Relaxed structures from a DFT study of Mg at the Σ9 (114)[1-10] symmetric tilt grain boundary in bcc Mo

They can include metastable forms and reference structures, such as a clean host or a free molecule. Learned potentials proposed many of the starting structures, and made any amorphous part.

A bicrystal and its third vector (MgMo143), relaxed in r2SCAN:
144
Lattice="8.9117 0 0 0 9.4523 0.0075 0 0.0217 27.3197" pbc="T T T"
Mo 1.116 3.696 0.084
Mo 5.572 3.698 0.084
Mo 3.345 8.427 0.084
Mo 7.8 8.427 0.084
Mo 1.116 1.069 0.284
Mo 5.572 1.072 0.284
Mo 3.341 5.794 0.285
Mo 7.804 5.794 0.285
Mo 3.344 3.188 1.465
Mo 7.801 3.188 1.465
Mo 1.116 7.915 1.463
Mo 5.572 7.915 1.464
Mo 3.344 0.625 2.089
Mo 7.8 0.625 2.089
Mo 1.117 5.351 2.088
Mo 5.572 5.351 2.086
Mo 1.116 2.662 2.865
Mo 5.572 2.664 2.863
Mo 3.344 7.389 2.86
Mo 7.8 7.389 2.86
Mo 1.117 0.064 3.553
Mo 5.573 0.063 3.555
Mo 3.345 4.789 3.557
Mo 7.8 4.789 3.557
Mo 3.344 2.132 4.35
Mo 7.801 2.132 4.35
Mo 1.117 6.858 4.349
Mo 5.573 6.858 4.349
Mo 1.117 4.259 5.05
Mo 5.573 4.256 5.049
Mo 3.345 8.983 5.049
Mo 7.8 8.983 5.049
Mo 1.117 1.626 5.816
Mo 5.573 1.629 5.815
Mo 3.346 6.354 5.813
Mo 7.8 6.354 5.813
Mo 3.343 3.741 6.529
Mo 7.802 3.741 6.529
Mo 1.117 8.466 6.525
Mo 5.573 8.468 6.526
Mo 3.346 1.095 7.323
Mo 7.799 1.095 7.323
Mo 1.117 5.821 7.324
Mo 5.573 5.822 7.327
Mo 1.117 3.207 8.027
Mo 5.573 3.209 8.032
Mo 3.342 7.935 8.029
Mo 7.803 7.935 8.029
Mo 1.117 0.588 8.784
Mo 5.573 0.585 8.782
Mo 3.342 5.308 8.781
Mo 7.804 5.308 8.781
Mo 3.347 2.706 9.505
Mo 7.799 2.706 9.505
Mo 1.117 7.426 9.493
Mo 5.573 7.428 9.501
Mo 3.348 0.039 10.285
Mo 7.797 0.039 10.285
Mo 1.117 4.769 10.298
Mo 5.573 4.769 10.304
Mo 1.117 2.161 11.006
Mo 5.573 2.152 10.993
Mo 3.349 6.894 10.989
Mo 7.797 6.894 10.989
Mo 3.382 4.213 11.708
Mo 7.764 4.213 11.708
Mo 1.117 8.907 11.69
Mo 5.573 8.939 11.721
Mo 3.342 1.634 12.393
Mo 7.804 1.634 12.393
Mo 1.117 6.38 12.387
Mo 5.573 6.406 12.394
Mo 1.117 0.885 13.747
Mo 5.573 1.043 13.743
Mg 1.117 3.692 13.748
Mo 3.359 5.799 13.757
Mo 7.786 5.799 13.756
Mo 5.573 3.667 13.876
Mo 3.364 8.4 13.93
Mo 7.781 8.4 13.93
Mo 3.335 1.584 15.121
Mo 7.81 1.584 15.121
Mo 1.117 6.32 15.149
Mo 5.573 6.341 15.127
Mo 3.379 4.168 15.802
Mo 7.767 4.168 15.802
Mo 1.117 8.854 15.803
Mo 5.573 8.884 15.772
Mo 1.117 2.117 16.515
Mo 5.573 2.098 16.525
Mo 3.35 6.833 16.549
Mo 7.796 6.833 16.549
Mo 1.117 4.711 17.235
Mo 5.573 4.706 17.216
Mo 3.348 9.436 17.227
Mo 7.797 9.436 17.227
Mo 3.348 2.644 18.021
Mo 7.797 2.644 18.021
Mo 1.117 7.368 18.032
Mo 5.573 7.367 18.023
Mo 1.117 0.527 18.724
Mo 5.573 0.521 18.727
Mo 3.34 5.246 18.74
Mo 7.805 5.246 18.739
Mo 1.117 3.142 19.493
Mo 5.573 3.146 19.486
Mo 3.342 7.876 19.495
Mo 7.804 7.875 19.495
Mo 3.346 1.036 20.2
Mo 7.799 1.036 20.2
Mo 1.117 5.762 20.203
Mo 5.573 5.761 20.197
Mo 3.343 3.68 20.999
Mo 7.802 3.68 20.999
Mo 1.117 8.406 20.999
Mo 5.573 8.409 20.999
Mo 1.117 1.565 21.705
Mo 5.573 1.567 21.705
Mo 3.347 6.295 21.71
Mo 7.798 6.295 21.71
Mo 1.117 4.192 22.46
Mo 5.573 4.189 22.46
Mo 3.345 8.918 22.461
Mo 7.8 8.918 22.461
Mo 3.344 2.07 23.176
Mo 7.801 2.07 23.176
Mo 1.117 6.796 23.177
Mo 5.573 6.796 23.176
Mo 3.345 4.732 23.964
Mo 7.8 4.732 23.964
Mo 1.117 9.459 23.967
Mo 5.572 9.458 23.963
Mo 1.117 2.608 24.671
Mo 5.572 2.608 24.674
Mo 3.344 7.333 24.677
Mo 7.801 7.333 24.676
Mo 3.345 0.579 25.389
Mo 7.8 0.579 25.389
Mo 1.117 5.305 25.388
Mo 5.572 5.303 25.387
Mo 3.344 3.129 26.058
Mo 7.801 3.129 26.058
Mo 1.116 7.852 26.06
Mo 5.572 7.853 26.058
